Relaxed structures from a DFT study of a free-standing 0.67 nm thick (111) film of Nb (Im-3m); 7 atomic layers

They can include metastable forms, forms that only their symmetry keeps from distorting, and reference structures, such as a clean host or a free molecule. Many lattices were held, and may come from another functional.

A film (7 Nb atoms), relaxed in PBEsol:
7
Lattice="4.695 0 0 2.3475 4.066 0 0 0 20.8" pbc="T T F"
Nb 0 0 7.902
Nb 4.695 2.711 8.6
Nb 2.347 1.355 9.416
Nb 0 0 10.4
Nb 4.695 2.711 11.384
Nb 2.347 1.355 12.2
Nb 0 0 12.898

A film (7 Nb atoms), relaxed in r2SCAN:
7
Lattice="4.695 0 0 2.3475 4.066 0 0 0 20.8" pbc="T T F"
Nb 0 0 7.855
Nb 4.695 2.711 8.543
Nb 2.347 1.355 9.389
Nb 0 0 10.4
Nb 4.695 2.711 11.41
Nb 2.347 1.355 12.257
Nb 0 0 12.946
